Relaxed structures: P-3m1 MgI2(0001) on P21/c Bi2O3(010)

8 cells of MgI2(0001) on 3 of Bi2O3(010), with [1-100] along [001]; the film is strained by +4.1% and −2.9% in the plane and −0.1% along its normal. The learned potential PET-MAD placed the film on the substrate, for up to three pairs of terminations. DFT then relaxed up to 6 Å on each side of the interface, with the rest of the substrate held and the rest of the film rigid, and the same atoms of each slab alone.

The interface (60 Bi, 48 I, 24 Mg and 90 O atoms), relaxed in r2SCAN+rVV10:
222
Lattice="2.8711 6.8692 0 -14.7371 6.8692 0 0 0 53.76" pbc="T T F"
O -5.339 4.808 7.284
O 0.53 4.808 7.284
Bi -9.375 5.796 7.347
Bi -3.506 5.796 7.347
Bi 2.363 5.796 7.347
O -8.337 11.677 7.284
O -8.355 4.24 8.341
O -2.486 4.24 8.341
O -11.354 11.11 8.341
Bi -2.438 1.818 8.477
Bi -11.306 8.687 8.477
Bi -5.436 8.687 8.477
O -13.239 6.897 8.624
O -7.369 6.897 8.624
O -1.5 6.897 8.624
Bi -6.403 4.848 9.113
Bi -0.533 4.848 9.113
O -10.155 6.756 9.093
O -4.286 6.756 9.093
O 1.583 6.756 9.093
Bi -9.401 11.717 9.113
O -0.558 2.51 9.232
O -9.426 9.379 9.232
O -3.557 9.379 9.232
Bi -14.222 7.727 10.295
Bi -8.352 7.727 10.295
Bi -2.483 7.727 10.295
O -3.363 2.023 10.351
O -12.23 8.892 10.351
O -6.361 8.892 10.351
O -7.876 5.469 11.303
O -2.007 5.469 11.303
O -10.874 12.339 11.303
Bi -3.908 4.389 11.398
Bi -12.776 11.258 11.398
Bi -6.907 11.258 11.398
Bi -2.056 1.535 12.515
O -10.778 6.01 12.5
O -4.909 6.01 12.5
O 0.961 6.01 12.5
Bi -10.923 8.404 12.515
Bi -5.054 8.404 12.515
O -5.818 3.356 12.628
O 0.051 3.356 12.628
O -8.816 10.225 12.628
O -3.05 3.513 13.143
O -11.917 10.383 13.143
O -6.048 10.383 13.143
Bi -6.812 5.334 13.255
Bi -0.943 5.334 13.255
O -12.827 7.728 13.27
O -6.957 7.728 13.27
O -1.088 7.728 13.27
Bi -9.81 12.204 13.255
Bi -4.954 2.506 14.393
Bi 0.916 2.506 14.393
Bi -7.952 9.376 14.393
O -1.03 1.423 14.506
O -9.898 8.292 14.506
O -4.029 8.292 14.506
O -5.464 4.857 15.294
O 0.405 4.857 15.294
O -8.463 11.726 15.294
Bi -9.387 5.941 15.407
Bi -3.518 5.941 15.407
Bi 2.351 5.941 15.407
Bi -2.378 1.9 16.544
O -8.393 4.293 16.529
O -2.524 4.293 16.529
Bi -11.246 8.769 16.544
Bi -5.377 8.769 16.544
O -11.391 11.163 16.529
O -13.353 6.948 16.657
O -7.483 6.948 16.657
O -1.614 6.948 16.657
O -10.252 6.79 17.171
O -4.383 6.79 17.171
O 1.487 6.79 17.171
O -0.475 2.576 17.299
Bi -6.49 4.97 17.284
Bi -0.62 4.969 17.284
O -9.342 9.445 17.299
O -3.473 9.445 17.299
Bi -9.488 11.839 17.284
Bi -14.217 7.798 18.421
Bi -8.348 7.798 18.421
Bi -2.479 7.798 18.421
O -3.404 2.012 18.535
O -12.271 8.881 18.535
O -6.402 8.881 18.535
O -7.837 5.447 19.323
O -1.968 5.447 19.323
O -10.836 12.316 19.323
Bi -3.914 4.363 19.436
Bi -12.782 11.232 19.436
Bi -6.912 11.232 19.436
Bi -2.056 1.535 20.573
O -10.778 6.01 20.558
O -4.909 6.01 20.558
O 0.961 6.01 20.558
Bi -10.923 8.404 20.573
Bi -5.054 8.404 20.573
O -5.818 3.356 20.686
O 0.051 3.356 20.686
O -8.816 10.225 20.686
O -3.05 3.513 21.2
O -11.917 10.383 21.2
O -6.048 10.383 21.2
Bi -6.824 5.324 21.288
Bi -0.951 5.327 21.288
O -12.826 7.725 21.322
O -6.958 7.727 21.323
O -1.09 7.725 21.315
Bi -9.82 12.195 21.288
Bi -4.964 2.464 22.429
Bi 0.91 2.47 22.429
Bi -7.965 9.335 22.43
O -0.987 1.396 22.517
O -9.861 8.264 22.521
O -3.99 8.264 22.517
O -5.513 4.823 23.485
O 0.372 4.839 23.487
Bi -9.403 5.986 23.515
Bi -3.535 5.987 23.487
Bi 2.348 5.993 23.522
O -8.514 11.708 23.499
O -8.339 4.364 24.641
O -2.469 4.373 24.615
O -1.696 6.979 24.633
Bi -2.481 2.034 24.679
O -13.447 6.979 24.708
O -7.566 6.97 24.677
Bi -11.351 8.887 24.723
Bi -5.478 8.887 24.701
O -11.343 11.239 24.658
O -4.479 6.841 25.169
O -10.345 6.85 25.193
O 1.386 6.861 25.187
Bi -6.437 5.037 25.346
Bi -0.576 5.052 25.335
O -0.523 2.648 25.446
Bi -9.443 11.914 25.363
O -9.39 9.499 25.48
O -3.523 9.483 25.469
Bi -14.282 7.932 26.437
Bi -8.38 7.905 26.424
Bi -2.512 7.885 26.397
O -3.556 2.054 26.496
O -6.524 8.889 26.535
O -12.407 8.885 26.552
I 0.615 3.262 29.516
I -3.075 4.976 29.486
I 0.223 7.523 29.499
I -7.16 10.98 29.495
I -10.829 12.647 29.548
I -6.719 6.681 29.573
I -10.465 8.4 29.553
I -3.483 9.331 29.586
Mg -1.718 2.967 31.142
Mg -5.369 4.707 31.24
Mg 1.546 5.554 31.191
Mg -9.102 6.388 31.18
Mg -2.106 7.249 31.166
Mg -12.771 8.123 31.203
Mg -5.82 9.013 31.201
Mg -9.464 10.672 31.205
I -0.362 0.967 32.839
I -4.018 2.678 32.844
I -0.777 5.251 32.844
I -7.734 4.413 32.874
I -11.416 6.112 32.863
I -4.426 6.994 32.857
I -8.128 8.688 32.866
I -11.826 10.414 32.853
I 0.524 3.223 36.388
I -3.16 4.94 36.388
I -6.844 6.657 36.388
I 0.118 7.516 36.388
I -10.529 8.375 36.388
I -3.567 9.233 36.388
I -7.251 10.951 36.388
I -10.935 12.668 36.388
Mg -1.797 2.94 38.048
Mg -5.482 4.657 38.048
Mg 1.48 5.516 38.048
Mg -9.166 6.375 38.048
Mg -2.204 7.233 38.048
Mg -12.85 8.092 38.048
Mg -5.888 8.951 38.048
Mg -9.572 10.668 38.048
I -0.433 0.942 39.708
I -4.118 2.659 39.708
I -7.802 4.376 39.708
I -0.84 5.235 39.708
I -11.486 6.093 39.708
I -4.524 6.952 39.708
I -8.208 8.669 39.708
I -11.893 10.387 39.708
I 0.482 3.21 43.224
I -3.203 4.927 43.224
I -6.887 6.644 43.224
I 0.075 7.503 43.224
I -10.571 8.362 43.224
I -3.609 9.22 43.224
I -7.293 10.938 43.224
I -10.978 12.655 43.224
Mg -1.843 2.929 44.879
Mg -5.527 4.646 44.879
Mg 1.435 5.505 44.879
Mg -9.211 6.364 44.879
Mg -2.249 7.222 44.879
Mg -12.895 8.081 44.879
Mg -5.933 8.94 44.879
Mg -9.618 10.657 44.879
I -0.484 0.927 46.524
I -4.168 2.645 46.524
I -7.853 4.362 46.524
I -0.891 5.221 46.524
I -11.537 6.08 46.524
I -4.575 6.938 46.524
I -8.259 8.655 46.524
I -11.944 10.373 46.524

The strained slab of P-3m1 MgI2(0001) alone (48 I and 24 Mg atoms), relaxed in r2SCAN+rVV10:
72
Lattice="2.8711 6.8692 0 -14.7371 6.8692 0 0 0 30.24" pbc="T T F"
I 0.608 3.245 6.645
I -3.076 4.96 6.647
I -6.758 6.68 6.646
I 0.198 7.539 6.645
I -10.445 8.397 6.647
I -3.48 9.255 6.645
I -7.165 10.973 6.643
I -10.849 12.691 6.644
Mg -1.715 2.964 8.294
Mg -5.4 4.682 8.298
Mg 1.564 5.542 8.296
Mg -9.083 6.399 8.296
Mg -2.124 7.258 8.296
Mg -12.768 8.116 8.298
Mg -5.805 8.976 8.297
Mg -9.489 10.694 8.296
I -4.037 2.678 9.95
I -0.765 5.255 9.95
I -0.356 0.963 9.952
I -7.725 4.398 9.953
I -11.406 6.116 9.952
I -4.446 6.974 9.952
I -8.131 8.692 9.952
I -11.814 10.407 9.951
I 0.539 3.223 13.461
I -3.145 4.94 13.461
I -6.829 6.657 13.461
I 0.133 7.516 13.461
I -10.514 8.374 13.461
I -3.552 9.233 13.461
I -7.236 10.95 13.461
I -10.92 12.668 13.461
Mg -1.782 2.94 15.122
Mg -5.467 4.657 15.122
Mg 1.495 5.516 15.122
Mg -9.151 6.374 15.122
Mg -2.189 7.233 15.122
Mg -12.835 8.092 15.122
Mg -5.873 8.95 15.122
Mg -9.557 10.668 15.122
I -0.418 0.941 16.781
I -4.103 2.659 16.781
I -7.787 4.376 16.781
I -0.825 5.235 16.781
I -11.471 6.093 16.781
I -4.509 6.952 16.781
I -8.193 8.669 16.781
I -11.878 10.387 16.781
I 0.497 3.21 20.298
I -3.188 4.927 20.298
I -6.872 6.644 20.298
I 0.09 7.503 20.298
I -10.556 8.362 20.298
I -3.594 9.22 20.298
I -7.278 10.938 20.298
I -10.963 12.655 20.298
Mg -1.828 2.929 21.952
Mg -5.512 4.646 21.952
Mg 1.45 5.505 21.952
Mg -9.196 6.363 21.952
Mg -2.234 7.222 21.952
Mg -12.88 8.081 21.952
Mg -5.918 8.939 21.952
Mg -9.603 10.657 21.952
I -0.469 0.927 23.597
I -4.154 2.645 23.597
I -7.838 4.362 23.597
I -0.876 5.221 23.597
I -11.522 6.079 23.597
I -4.56 6.938 23.597
I -8.244 8.655 23.597
I -11.929 10.373 23.597
